Relaxed surfaces of RhNi3Se8 (R-3)

Miller indices refer to the conventional cell with roughly a = 8.5 Å, c = 10.4 Å. A slab's termination, or an adsorbate's site, needn't be the most stable one. Unless it was free, the lattice is the bulk crystal's, which may come from another functional.

A (10-11) slab (6 Ni, 2 Rh and 16 Se atoms, net moment 1.8 μB), relaxed in r2SCAN with the first 12 atoms held:
24
Lattice="6.0073 0 0 -0.0388 6.011 0 0 0 24.8098" pbc="T T F"
Se 2.29 0.731 10.183
Se 5.285 2.335 10.19
Rh 5.995 0.039 10.894
Ni 2.972 3.045 10.894
Se 0.659 3.754 11.599
Se 3.655 5.358 11.605
Se 0.684 0.753 13.204
Se 3.668 2.376 13.221
Ni 2.986 0.058 13.911
Ni 5.97 3.064 13.911
Se 2.264 3.752 14.602
Se 5.248 5.375 14.619
Se 0.828 0.748 7.152
Se 3.828 2.299 7.163
Ni 3.04 0.129 8.005
Ni 0.027 2.937 8.009
Se 2.365 3.737 8.415
Se 5.347 5.364 8.46
Se 2.333 0.765 16.377
Se 5.31 2.382 16.372
Ni 2.955 3.173 16.825
Rh 0.017 0.033 16.878
Se 0.741 3.818 17.664
Se 3.748 5.376 17.696

A (10-11) slab (12 Ni, 4 Rh and 32 Se atoms, net moment 2 μB), relaxed in r2SCAN with the first 16 atoms held:
48
Lattice="6.0073 0 0 -0.0775 12.0221 0 0 0 26.4253" pbc="T T F"
Se 0.659 3.754 11.599
Se 3.655 5.358 11.605
Se 0.621 9.765 11.599
Se 3.616 11.369 11.605
Se 0.684 0.753 13.204
Se 3.668 2.376 13.221
Se 0.645 6.764 13.204
Se 3.629 8.387 13.221
Ni 2.986 0.058 13.911
Ni 5.97 3.064 13.911
Ni 2.947 6.07 13.911
Ni 5.931 9.075 13.911
Se 2.264 3.752 14.602
Se 5.248 5.375 14.619
Se 2.226 9.763 14.602
Se 5.21 11.386 14.619
Se 0.907 0.8 7.281
Se 3.897 2.328 7.301
Ni 3.07 0.224 8.131
Ni 0.088 2.916 8.156
Se 2.539 9.967 8.396
Se 5.581 5.233 8.479
Se 2.424 3.786 8.578
Se 5.387 11.346 8.6
Ni 3.499 5.875 9.212
Ni 0.503 9.268 9.181
Se 1.73 7.24 9.825
Se 4.724 7.987 9.88
Se 2.294 0.796 10.287
Se 5.267 2.333 10.277
Rh 6.001 0.072 10.942
Rh 5.906 6.008 10.913
Ni 2.856 9.17 10.864
Ni 2.96 3.073 10.968
Se 2.301 6.738 16.213
Se 5.237 8.417 16.312
Se 2.291 0.764 16.367
Se 5.291 2.414 16.351
Ni 2.959 3.171 16.801
Rh 5.955 0.058 16.859
Rh 0.025 6.109 16.912
Ni 2.808 9.083 16.997
Se 3.734 5.378 17.629
Se 0.748 3.815 17.665
Se 0.556 9.904 17.659
Se 3.648 11.41 17.719
Se 0.634 6.89 19.223
Se 2.666 7.981 19.229

A (01-12) slab (9 Ni, 3 Rh and 24 Se atoms, net moment 1.8 μB), relaxed in r2SCAN with the first 12 atoms held:
36
Lattice="6.0073 0 0 -0.0267 8.4899 0 0 0 26.1609" pbc="T T F"
Ni 2.984 2.114 11.446
Ni 2.971 6.359 11.446
Se 0.669 7.35 11.442
Se 5.272 5.368 11.45
Se 0.671 2.113 12.447
Se 3.653 8.48 12.608
Se 3.667 3.236 13.591
Rh 5.969 4.228 13.582
Se 2.263 5.221 13.574
Ni 5.955 8.473 13.582
Se 2.25 8.466 14.557
Se 5.258 6.344 14.718
Se 5.336 1.16 7.286
Se 1.473 3.391 7.361
Se 4.425 4.287 7.576
Ni 3.426 2.257 7.837
Se 0.562 6.454 8.015
Ni 2.586 5.405 8.316
Se 2.323 0.866 9.284
Ni 0.165 4.281 9.25
Se 3.693 7.359 9.342
Rh -0.017 8.464 9.33
Se 5.319 2.154 10.398
Se 2.279 4.302 10.417
Se 0.63 3.087 15.643
Se 5.222 1.113 15.65
Ni 2.913 2.145 15.7
Ni 2.985 6.293 15.733
Se 0.576 6.287 16.789
Se 3.502 4.226 16.917
Ni 5.723 4.13 17.573
Rh 5.951 0.076 17.692
Se 3.663 7.508 17.833
Se 2.266 0.915 17.867
Se 5.361 2.16 18.935
Se 1.197 3.577 19.222

A (2-1-13) slab (12 Ni, 4 Rh and 32 Se atoms, net moment 4.6 μB), relaxed in r2SCAN with the first 18 atoms held:
48
Lattice="6.0112 0 0 0.0384 13.4341 0 0 0 25.0316" pbc="T T F"
Se 3.828 7.096 10.503
Se 2.43 3.688 10.605
Se 5.419 1.631 11.135
Se 0.833 11.66 11.213
Ni 0.117 4.001 11.535
Ni 3.141 10.718 11.535
Se 0.826 6.371 11.935
Se 5.45 9.775 11.857
Se 3.815 4.314 12.465
Se 2.417 0.905 12.567
Ni 3.142 6.684 12.884
Rh 0.155 13.401 12.884
Se 3.866 12.464 13.201
Se 2.469 9.055 13.303
Se 5.457 6.998 13.833
Se 0.833 3.593 13.911
Ni 3.142 2.651 14.233
Ni 0.155 9.368 14.233
Se 2.397 3.578 7.377
Se 1.745 11.879 7.494
Se 3.963 1.795 7.843
Rh 0.184 2.673 7.946
Se 5.449 9.71 8.393
Se 0.855 6.427 8.488
Ni 3.349 10.635 8.493
Se 0.984 0.641 8.92
Se 5.411 4.582 9.046
Ni 3.015 5.311 8.968
Ni 6.038 11.919 9.023
Se 3.927 12.353 9.848
Se 2.406 9.027 9.876
Ni 3.169 1.242 10.155
Rh 0.116 8.079 10.207
Se 5.46 1.714 14.463
Se 0.851 11.779 14.726
Se 3.845 9.795 15.203
Se 2.37 6.147 15.294
Ni 3.231 12.22 15.447
Rh 0.031 5.247 15.579
Se 3.763 4.318 15.939
Se 2.549 0.975 16.12
Ni 3.129 7.971 16.44
Se 5.491 12.544 16.542
Ni 0.302 1.333 16.625
Se 0.915 8.838 16.649
Se 5.294 7.118 17.124
Se 0.708 3.604 17.374
Se 4.889 2.356 18.104

A (11-23) slab (12 Ni, 4 Rh and 32 Se atoms, net moment 1.8 μB), relaxed in r2SCAN with the first 24 atoms held:
48
Lattice="6.0073 0 0 -0.0654 13.4167 0 0 0 24.2281" pbc="T T F"
Ni 2.984 2.684 9.874
Ni 5.955 9.393 9.874
Se 0.671 3.001 10.822
Se 2.25 9.697 10.8
Se 2.263 6.307 10.902
Se 0.631 13.015 10.906
Rh 5.969 5.369 11.225
Ni 2.932 12.077 11.225
Se 3.667 4.431 11.549
Se 5.234 11.139 11.545
Se 5.258 7.736 11.628
Se 3.68 1.041 11.651
Ni 5.982 1.345 12.577
Ni 2.946 8.053 12.577
Se 2.276 1.649 13.503
Se 0.633 8.37 13.526
Se 0.657 4.967 13.61
Se 2.224 11.676 13.605
Ni 2.959 4.029 13.929
Rh 5.93 10.738 13.929
Se 5.26 3.091 14.248
Se 3.628 9.799 14.253
Se 5.22 13.105 14.332
Se 3.641 6.41 14.355
Se 0.352 10.986 8.049
Se 2.538 4.38 8.059
Se 1.343 7.865 8.133
Se 2.021 0.781 8.197
Se 4.21 8.665 8.298
Se 4.887 2.074 8.383
Ni 2.417 10.062 8.492
Ni 0.463 3.653 8.624
Ni 3.219 6.542 8.714
Rh 5.771 13.258 8.702
Se 5.455 5.709 8.819
Se 3.436 12.354 8.831
Ni 5.934 6.7 15.289
Ni 2.895 13.336 15.311
Se 0.665 0.323 16.207
Se 2.21 7.079 16.198
Se 2.3 3.578 16.342
Rh -0.006 2.7 16.406
Ni 2.826 9.372 16.378
Se 0.567 10.3 16.369
Se 3.714 1.738 16.89
Se 5.096 8.457 16.89
Se 5.376 4.995 16.967
Se 3.344 11.576 16.994
